Relaxed structures: La8As5P

One point defect at a time was put into La8As5P: As vacancy (site 2 of 2); La vacancy (3-fold site). The perfect cell has 28 atoms. Its lattice was held, and the atoms relaxed.

A neutral As vacancy (site 2 of 2) in La8As5P (I-4), 28-atom cell, relaxed in r2SCAN:
27
Lattice="-9.1814 0 0 0 -9.1814 0 0 0 9.2124" pbc="T T T"
As -9.179 -0.012 0.011
La -0.645 -6.263 0.511
La -8.557 -2.953 0.568
As -2.308 -3.454 1.15
As -6.896 -5.762 1.176
La -3.994 -6.286 1.748
La -5.203 -2.841 1.78
P -4.565 -9.163 2.354
La -7.386 -8.598 2.759
La -1.728 -0.657 2.804
As -8.053 -2.277 3.462
La -7.486 -5.173 4.128
La -1.637 -3.971 4.093
As -4.572 -4.611 4.554
La -5.197 -1.688 5.123
La -4.006 -7.551 5.159
As -6.933 -8.025 5.725
As -2.277 -1.11 5.76
La -0.652 -7.425 6.439
La -8.549 -1.717 6.376
P -9.179 -4.583 6.912
La -6.342 -5.213 7.437
La -2.857 -3.993 7.389
As -3.481 -6.868 8.052
As -5.707 -2.307 8.052
La -6.284 -8.563 8.667
La -2.917 -0.578 8.728

A neutral As vacancy (site 2 of 2) in La8As5P (I-4), 28-atom cell, relaxed in PBEsol:
27
Lattice="-9.0434 0 0 0 -9.0434 0 0 0 9.0573" pbc="T T T"
As -0.001 -9.041 0.001
La -0.648 -6.145 0.464
La -8.417 -2.908 0.529
As -2.27 -3.393 1.144
As -6.797 -5.664 1.164
La -3.929 -6.169 1.739
La -5.138 -2.813 1.768
P -4.491 -9.019 2.302
La -7.292 -8.452 2.699
La -1.672 -0.651 2.752
As -7.932 -2.245 3.396
La -1.585 -3.902 4.038
La -7.377 -5.105 4.084
As -4.492 -4.551 4.496
La -5.127 -1.649 5.023
La -3.954 -7.472 5.058
As -6.837 -7.907 5.632
As -2.243 -1.114 5.66
La -0.665 -7.337 6.322
La -8.409 -1.681 6.281
P -0.002 -4.523 6.8
La -6.23 -5.148 7.302
La -2.834 -3.914 7.269
As -3.416 -6.764 7.918
As -5.628 -2.275 7.918
La -6.165 -8.428 8.541
La -2.896 -0.585 8.581

A neutral La vacancy (3-fold site) in La8As5P (I-4), 28-atom cell, relaxed in r2SCAN:
27
Lattice="-9.1814 0 0 0 -9.1814 0 0 0 9.2124" pbc="T T T"
As -9.169 -0.102 0.106
La -0.606 -6.388 0.191
La -8.575 -2.984 0.534
As -2.328 -3.476 1.113
As -6.927 -5.748 1.178
La -3.981 -6.347 1.844
La -5.227 -2.871 1.8
P -4.567 -0.029 2.297
La -7.408 -8.597 2.793
La -1.718 -0.631 2.833
As -1.138 -6.857 3.266
As -8.066 -2.318 3.498
La -1.709 -3.934 4.012
La -7.612 -5.295 4.171
As -4.618 -4.644 4.628
La -5.26 -1.689 5.138
La -3.653 -7.488 5.276
As -6.701 -8.04 5.739
As -2.389 -1.236 5.749
La -8.686 -1.401 6.374
P -9.135 -4.365 6.934
La -2.859 -3.978 7.404
La -6.299 -5.17 7.454
As -5.713 -2.287 8.075
As -3.565 -6.853 8.16
La -6.276 -8.566 8.723
La -2.901 -0.598 8.675

A neutral La vacancy (3-fold site) in La8As5P (I-4), 28-atom cell, relaxed in PBEsol:
27
Lattice="-9.0434 0 0 0 -9.0434 0 0 0 9.0573" pbc="T T T"
As -9.034 -0.101 0.109
La -0.601 -6.276 0.162
La -8.444 -2.96 0.516
As -2.295 -3.435 1.099
As -6.821 -5.657 1.16
La -3.912 -6.238 1.827
La -5.16 -2.846 1.777
P -4.492 -0.03 2.275
La -7.309 -8.45 2.744
La -1.673 -0.644 2.775
As -1.102 -6.765 3.203
As -7.94 -2.276 3.435
La -1.66 -3.884 3.973
La -7.499 -5.21 4.111
As -4.546 -4.57 4.541
La -5.197 -1.65 5.039
La -3.589 -7.391 5.162
As -6.603 -7.903 5.649
As -2.351 -1.226 5.655
La -8.538 -1.369 6.278
P -9.006 -4.296 6.802
La -6.195 -5.1 7.317
La -2.844 -3.913 7.266
As -5.65 -2.244 7.938
As -3.515 -6.756 8.018
La -2.88 -0.604 8.55
La -6.17 -8.419 8.594
